Relaxed structures: P63/mmc Zr(10-11) on Pnma Ca3SiO(110)

4 cells of Zr(10-11) on 1 of Ca3SiO(110), with [1-210] along [001]; the film is strained by +2.8% and −1.9% in the plane and −0.4% along its normal. The learned potential PET-MAD placed the film on the substrate, for up to three pairs of terminations. DFT then relaxed up to 6 Å on each side of the interface, with the rest of the substrate held and the rest of the film rigid, and the same atoms of each slab alone.

The interface (54 Ca, 18 O, 18 Si and 40 Zr atoms), relaxed in r2SCAN+rVV10:
130
Lattice="6.652 0 0 0 11.4833 0 0 0 50.4" pbc="T T F"
Ca 2.933 7.651 6.923
Ca 5.398 10.337 6.939
Si 6.509 7.644 7.016
Ca 5.399 5.028 7.125
O 3.45 5.813 8.18
O 6.632 11.402 8.309
Ca 1.701 1.021 9.074
Ca 1.383 6.289 9.335
Ca 0.448 9.506 9.432
Si 3.445 9.744 9.468
Si 6.556 3.702 9.611
Ca 3.509 3.983 9.628
Ca 4.792 7.083 9.577
Ca 5.17 0.861 9.692
O 3.299 1.93 10.749
O 0.043 7.637 10.865
Ca 1.576 2.887 12.026
Ca 3.07 11.461 12.095
Si 3.321 5.705 12.196
Ca 6.436 5.733 12.176
Ca 1.832 8.356 12.159
Ca 5.192 8.861 12.188
Si 0.027 0.028 12.277
Ca 4.945 2.76 12.288
O 0 3.819 13.516
O 3.326 9.56 13.516
Ca 1.707 4.877 14.743
Ca 4.945 10.67 14.816
Ca 0.218 1.904 14.867
Si 3.329 1.915 14.883
Si 0.003 7.638 14.856
Ca 3.544 7.649 14.872
Ca 1.619 10.366 14.923
Ca 5.033 4.675 14.995
O 3.326 5.734 16.223
O 0 11.476 16.223
Ca 5.033 1.102 17.523
Ca 1.619 6.793 17.451
Ca 1.707 0.798 17.63
Ca 3.108 3.819 17.574
Si 6.649 3.83 17.59
Si 3.323 9.553 17.563
Ca 6.434 9.564 17.579
Ca 4.945 6.591 17.702
O 3.326 1.907 18.93
O 0 7.649 18.93
Ca 4.945 3.017 20.23
Ca 1.707 8.708 20.158
Ca 1.619 2.713 20.337
Ca 0.218 5.734 20.281
Si 3.329 5.745 20.297
Si 0.003 11.468 20.27
Ca 3.544 11.479 20.286
Ca 5.033 8.506 20.409
O 0 3.823 21.637
O 3.326 9.564 21.637
Ca 5.033 4.933 22.937
Ca 1.619 10.623 22.865
Si 3.323 1.9 22.977
Ca 6.434 1.911 22.993
Ca 1.707 4.628 23.044
Ca 3.108 7.649 22.988
Si 6.649 7.66 23.004
Ca 4.945 10.421 23.116
O 3.326 5.738 24.344
O 0 11.479 24.344
Ca 1.821 0.96 25.47
Si 0.011 3.857 25.511
Ca 0.137 9.567 25.64
Ca 1.522 6.482 25.728
Ca 4.885 6.856 25.691
Si 3.333 9.6 25.654
Ca 5.125 1.04 25.899
Ca 3.614 3.866 25.917
O 3.216 1.865 26.965
O 6.583 7.666 27.065
Ca 1.321 2.818 27.978
Ca 1.751 8.521 28.208
Si 3.278 5.938 28.34
Ca 5.023 8.91 28.317
Si 0.059 11.478 28.287
Ca 3.323 0.095 28.404
Ca 6.272 5.627 28.591
O 3.142 9.604 29.591
O 0.35 3.826 29.673
Ca 5.782 2.319 30.594
Ca 2.058 4.603 30.779
Ca 1.278 10.439 30.787
Ca 3.579 7.862 30.951
Si 0.377 7.656 31.702
Zr 5.381 6.087 33.343
Zr 3.729 0.397 33.445
Zr 0.4 0.418 33.643
Zr 1.949 6.169 33.607
Zr 5.453 9.188 33.763
Zr 3.713 3.498 33.868
Zr 2.048 9.247 33.925
Zr 0.346 3.455 33.95
Zr 2.085 1.575 35.859
Zr 5.358 1.631 35.869
Zr 0.371 7.35 35.927
Zr 3.732 7.37 35.853
Zr 5.365 4.753 36.283
Zr 3.758 10.456 36.281
Zr 2.051 4.718 36.364
Zr 0.378 10.468 36.36
Zr 0.392 2.917 38.325
Zr 3.718 2.917 38.325
Zr 2.055 8.659 38.325
Zr 5.381 8.659 38.325
Zr 2.053 0.294 38.786
Zr 5.379 0.294 38.786
Zr 0.39 6.036 38.786
Zr 3.716 6.036 38.786
Zr 2.051 4.178 40.75
Zr 5.377 4.178 40.75
Zr 0.388 9.919 40.75
Zr 3.714 9.919 40.75
Zr 0.396 1.582 41.293
Zr 3.722 1.582 41.293
Zr 2.059 7.324 41.293
Zr 5.385 7.324 41.293
Zr 0.382 5.277 43.095
Zr 3.708 5.277 43.095
Zr 2.045 11.018 43.095
Zr 5.371 11.018 43.095
Zr 2.052 2.734 43.56
Zr 5.378 2.734 43.56
Zr 0.389 8.475 43.56
Zr 3.715 8.475 43.56

The slab of Pnma Ca3SiO(110) alone (54 Ca, 18 O and 18 Si atoms), relaxed in r2SCAN+rVV10:
90
Lattice="6.652 0 0 0 11.4833 0 0 0 38.4" pbc="T T F"
Ca 2.933 7.651 7.191
Ca 5.398 10.337 7.207
Si 6.509 7.644 7.284
Ca 5.399 5.028 7.393
O 3.45 5.813 8.448
O 6.632 11.402 8.577
Ca 1.701 1.021 9.342
Ca 1.383 6.289 9.603
Ca 0.448 9.506 9.7
Si 3.445 9.744 9.736
Ca 4.792 7.083 9.845
Si 6.556 3.702 9.878
Ca 3.509 3.983 9.896
Ca 5.17 0.861 9.96
O 3.299 1.93 11.017
O 0.043 7.637 11.132
Ca 1.576 2.887 12.294
Ca 6.436 5.733 12.444
Ca 1.832 8.356 12.427
Ca 3.07 11.461 12.363
Si 0.027 0.028 12.545
Si 3.321 5.705 12.464
Ca 5.192 8.861 12.456
Ca 4.945 2.76 12.556
O 0 3.819 13.784
O 3.326 9.56 13.784
Ca 1.707 4.877 15.011
Ca 0.218 1.904 15.135
Si 0.003 7.638 15.124
Ca 3.544 7.649 15.139
Ca 4.945 10.67 15.084
Si 3.329 1.915 15.15
Ca 1.619 10.366 15.19
Ca 5.033 4.675 15.263
O 3.326 5.734 16.491
O 0 11.476 16.491
Ca 1.619 6.793 17.718
Ca 5.033 1.102 17.791
Ca 3.108 3.819 17.842
Si 3.323 9.553 17.831
Ca 6.434 9.564 17.846
Ca 1.707 0.798 17.898
Si 6.649 3.83 17.858
Ca 4.945 6.591 17.97
O 3.326 1.907 19.198
O 0 7.649 19.198
Ca 1.707 8.708 20.425
Ca 4.945 3.017 20.498
Ca 0.218 5.734 20.549
Si 0.003 11.468 20.538
Ca 1.619 2.713 20.605
Si 3.329 5.745 20.565
Ca 3.544 11.479 20.554
Ca 5.033 8.506 20.677
O 0 3.823 21.905
O 3.326 9.564 21.905
Ca 1.619 10.623 23.133
Si 3.323 1.9 23.245
Ca 5.033 4.933 23.205
Ca 6.434 1.911 23.261
Ca 1.707 4.628 23.312
Ca 3.108 7.649 23.256
Si 6.649 7.66 23.272
Ca 4.945 10.421 23.384
O 3.326 5.738 24.612
O 0 11.479 24.612
Ca 1.765 1.054 25.792
Si 6.638 3.792 25.863
Ca 1.472 6.452 25.938
Ca 0.211 9.564 25.949
Ca 3.582 3.843 26.028
Ca 4.845 6.93 25.953
Si 3.34 9.589 25.951
Ca 5.105 0.947 26.103
O 6.61 7.663 27.275
O 3.368 1.887 27.381
Ca 1.483 2.955 28.414
Ca 3.16 11.305 28.496
Si 0.115 0.091 28.551
Ca 1.846 8.241 28.575
Si 3.203 5.569 28.681
Ca 6.232 5.774 28.688
Ca 5.246 8.971 28.813
Ca 4.973 2.792 29.012
O 0.036 3.885 29.807
O 3.185 9.492 29.962
Ca 1.245 10.264 31.033
Ca 1.246 4.959 31.186
Si 0.137 7.636 31.15
Ca 3.693 7.659 31.235

The strained slab of P63/mmc Zr(10-11) alone (40 Zr atoms), relaxed in r2SCAN+rVV10:
40
Lattice="6.652 0 0 0 11.4833 0 0 0 23.04" pbc="T T F"
Zr 0.391 0.392 6.496
Zr 3.717 0.392 6.496
Zr 2.054 6.134 6.496
Zr 5.38 6.134 6.496
Zr 0.39 3.586 6.95
Zr 3.716 3.586 6.95
Zr 2.053 9.327 6.95
Zr 5.379 9.327 6.95
Zr 2.056 1.591 8.803
Zr 5.382 1.591 8.803
Zr 0.393 7.332 8.803
Zr 3.719 7.332 8.803
Zr 2.054 4.731 9.329
Zr 5.38 4.731 9.329
Zr 0.391 10.473 9.329
Zr 3.717 10.473 9.329
Zr 0.394 2.893 11.29
Zr 3.72 2.893 11.29
Zr 2.057 8.635 11.29
Zr 5.383 8.635 11.29
Zr 2.055 0.271 11.751
Zr 5.381 0.271 11.751
Zr 0.392 6.012 11.751
Zr 3.718 6.012 11.751
Zr 2.053 4.154 13.715
Zr 5.379 4.154 13.715
Zr 0.39 9.896 13.715
Zr 3.716 9.896 13.715
Zr 0.398 1.558 14.259
Zr 3.724 1.558 14.259
Zr 2.061 7.3 14.259
Zr 5.387 7.3 14.259
Zr 0.384 5.253 16.06
Zr 3.71 5.253 16.06
Zr 2.047 10.994 16.06
Zr 5.373 10.994 16.06
Zr 2.054 2.71 16.526
Zr 5.38 2.71 16.526
Zr 0.391 8.451 16.526
Zr 3.717 8.451 16.526

The interface (54 Ca, 18 O, 18 Si and 40 Zr atoms), relaxed in r2SCAN+rVV10:
130
Lattice="6.652 0 0 0 11.4833 0 0 0 50.4" pbc="T T F"
Ca 2.184 4.585 6.882
Si 3.314 1.906 6.955
Ca 6.296 1.978 7.032
Ca 4.345 10.701 7.189
O 6.353 0.02 8.206
O 3.296 5.637 8.35
Ca 4.987 6.734 9.206
Ca 1.757 0.983 9.268
Ca 3.722 3.723 9.453
Si 0.124 3.856 9.537
Ca 0.248 9.638 9.464
Ca 1.812 6.502 9.74
Si 3.33 9.512 9.702
Ca 5.059 0.787 9.877
O 0.019 7.655 10.788
O 3.331 1.882 10.93
Ca 1.633 2.977 12.06
Ca 5.002 8.704 12.117
Ca 6.41 5.728 12.18
Si 3.358 5.72 12.302
Ca 1.677 8.475 12.296
Si 0.006 11.464 12.302
Ca 3.059 11.475 12.265
Ca 4.945 2.76 12.357
O 0 3.819 13.584
O 3.326 9.56 13.584
Ca 1.707 4.877 14.812
Ca 0.218 1.904 14.935
Si 0.003 7.638 14.924
Ca 3.544 7.649 14.94
Ca 4.945 10.67 14.884
Si 3.329 1.915 14.951
Ca 1.619 10.366 14.991
Ca 5.033 4.675 15.064
O 3.326 5.734 16.291
O 0 11.476 16.291
Ca 1.619 6.793 17.519
Ca 5.033 1.102 17.592
Ca 3.108 3.819 17.642
Si 3.323 9.553 17.631
Ca 6.434 9.564 17.647
Ca 1.707 0.798 17.698
Si 6.649 3.83 17.658
Ca 4.945 6.591 17.771
O 3.326 1.907 18.998
O 0 7.649 18.998
Ca 1.707 8.708 20.226
Ca 4.945 3.017 20.299
Ca 0.218 5.734 20.35
Si 0.003 11.468 20.339
Ca 1.619 2.713 20.405
Si 3.329 5.745 20.365
Ca 3.544 11.479 20.354
Ca 5.033 8.506 20.478
O 0 3.823 21.706
O 3.326 9.564 21.706
Ca 1.619 10.623 22.933
Si 3.323 1.9 23.046
Ca 5.033 4.933 23.006
Ca 6.434 1.911 23.061
Ca 1.707 4.628 23.112
Ca 3.108 7.649 23.057
Si 6.649 7.66 23.072
Ca 4.945 10.421 23.185
O 3.326 5.738 24.413
O 0 11.479 24.413
Ca 1.761 0.991 25.567
Si 6.617 3.848 25.618
Ca 5.072 6.744 25.593
Si 3.304 9.641 25.617
Ca 3.545 3.829 25.715
Ca 5.037 0.872 25.923
Ca 1.696 6.707 25.964
Ca 0.243 9.594 26.046
O 3.32 1.927 27.121
O 6.473 7.594 27.107
Ca 1.477 3.02 27.991
Ca 4.517 8.525 28.109
Si 3.336 5.684 28.291
Si 6.585 0.213 28.459
Ca 2.957 11.44 28.532
Ca 6.492 5.859 28.628
Ca 4.881 2.961 28.668
O 0.292 3.836 29.668
O 3.563 9.674 29.71
Ca 2.07 8.564 30.732
Ca 2.24 4.66 30.779
Ca 5.205 10.444 30.879
Ca 0.26 2.015 30.965
Si 3.656 2.042 31.744
Zr 2.02 0.438 33.418
Zr 0.331 6.276 33.502
Zr 3.611 6.276 33.579
Zr 5.213 0.569 33.651
Zr 5.252 3.636 33.79
Zr 1.989 3.548 33.931
Zr 0.307 9.37 33.936
Zr 3.593 9.32 34.017
Zr 0.277 1.736 35.904
Zr 5.305 7.444 35.884
Zr 1.947 7.455 35.898
Zr 3.616 1.728 35.974
Zr 0.28 4.821 36.323
Zr 1.941 10.593 36.35
Zr 3.634 4.84 36.356
Zr 5.276 10.583 36.409
Zr 1.954 3.025 38.361
Zr 5.28 3.025 38.361
Zr 0.291 8.767 38.361
Zr 3.618 8.767 38.361
Zr 0.29 0.402 38.822
Zr 3.616 0.402 38.822
Zr 1.953 6.144 38.822
Zr 5.279 6.144 38.822
Zr 0.288 4.286 40.786
Zr 3.614 4.286 40.786
Zr 1.951 10.027 40.786
Zr 5.277 10.027 40.786
Zr 1.959 1.69 41.33
Zr 5.285 1.69 41.33
Zr 0.296 7.432 41.33
Zr 3.622 7.432 41.33
Zr 1.945 5.384 43.131
Zr 5.271 5.384 43.131
Zr 0.282 11.126 43.131
Zr 3.608 11.126 43.131
Zr 0.288 2.841 43.596
Zr 3.614 2.841 43.596
Zr 1.952 8.583 43.596
Zr 5.277 8.583 43.596

The slab of Pnma Ca3SiO(110) alone (54 Ca, 18 O and 18 Si atoms), relaxed in r2SCAN+rVV10:
90
Lattice="6.652 0 0 0 11.4833 0 0 0 38.4" pbc="T T F"
Ca 2.184 4.585 7.098
Si 3.314 1.906 7.17
Ca 6.296 1.978 7.248
Ca 4.345 10.701 7.404
O 6.353 0.02 8.421
O 3.296 5.637 8.565
Ca 4.987 6.734 9.421
Ca 1.757 0.983 9.483
Ca 3.722 3.723 9.669
Ca 0.248 9.638 9.679
Si 0.124 3.856 9.752
Si 3.33 9.512 9.917
Ca 1.812 6.502 9.956
Ca 5.059 0.787 10.092
O 0.019 7.655 11.004
O 3.331 1.882 11.146
Ca 1.633 2.977 12.276
Ca 5.002 8.704 12.333
Ca 6.41 5.728 12.395
Si 3.358 5.72 12.518
Ca 1.677 8.475 12.511
Si 0.006 11.464 12.517
Ca 3.059 11.475 12.481
Ca 4.945 2.76 12.572
O 0 3.819 13.8
O 3.326 9.56 13.8
Ca 1.707 4.877 15.027
Si 0.003 7.638 15.14
Ca 4.945 10.67 15.1
Ca 0.218 1.904 15.151
Si 3.329 1.915 15.167
Ca 3.544 7.649 15.156
Ca 1.619 10.366 15.207
Ca 5.033 4.675 15.279
O 3.326 5.734 16.507
O 0 11.476 16.507
Ca 1.619 6.793 17.735
Ca 5.033 1.102 17.807
Si 3.323 9.553 17.847
Ca 1.707 0.798 17.914
Ca 3.108 3.819 17.858
Si 6.649 3.83 17.874
Ca 6.434 9.564 17.863
Ca 4.945 6.591 17.986
O 3.326 1.907 19.214
O 0 7.649 19.214
Ca 1.707 8.708 20.442
Ca 4.945 3.017 20.514
Ca 1.619 2.713 20.621
Ca 0.218 5.734 20.565
Si 3.329 5.745 20.581
Si 0.003 11.468 20.554
Ca 3.544 11.479 20.57
Ca 5.033 8.506 20.693
O 0 3.823 21.921
O 3.326 9.564 21.921
Ca 1.619 10.623 23.149
Ca 5.033 4.933 23.221
Si 3.323 1.9 23.261
Ca 6.434 1.911 23.277
Ca 1.707 4.628 23.328
Ca 3.108 7.649 23.272
Si 6.649 7.66 23.288
Ca 4.945 10.421 23.401
O 3.326 5.738 24.628
O 0 11.479 24.628
Ca 1.783 1.016 25.756
Si 6.645 3.833 25.931
Ca 4.995 6.82 25.893
Si 3.295 9.573 25.921
Ca 3.564 3.823 25.96
Ca 0.221 9.568 26.029
Ca 1.668 6.615 26.084
Ca 5.062 0.858 26.161
O 3.326 1.914 27.269
O 6.639 7.63 27.433
Ca 1.563 2.917 28.363
Si 3.306 5.779 28.538
Ca 4.82 8.752 28.479
Ca 2.962 0.044 28.704
Ca 6.438 5.608 28.677
Si 6.5 11.413 28.717
Ca 4.883 2.827 28.962
Ca 1.653 8.567 28.955
O 3.344 9.634 29.848
O 0.284 3.766 29.997
Ca 2.267 4.576 31.015
Ca 0.313 1.817 31.211
Si 3.314 1.891 31.255
Ca 4.415 10.707 31.326
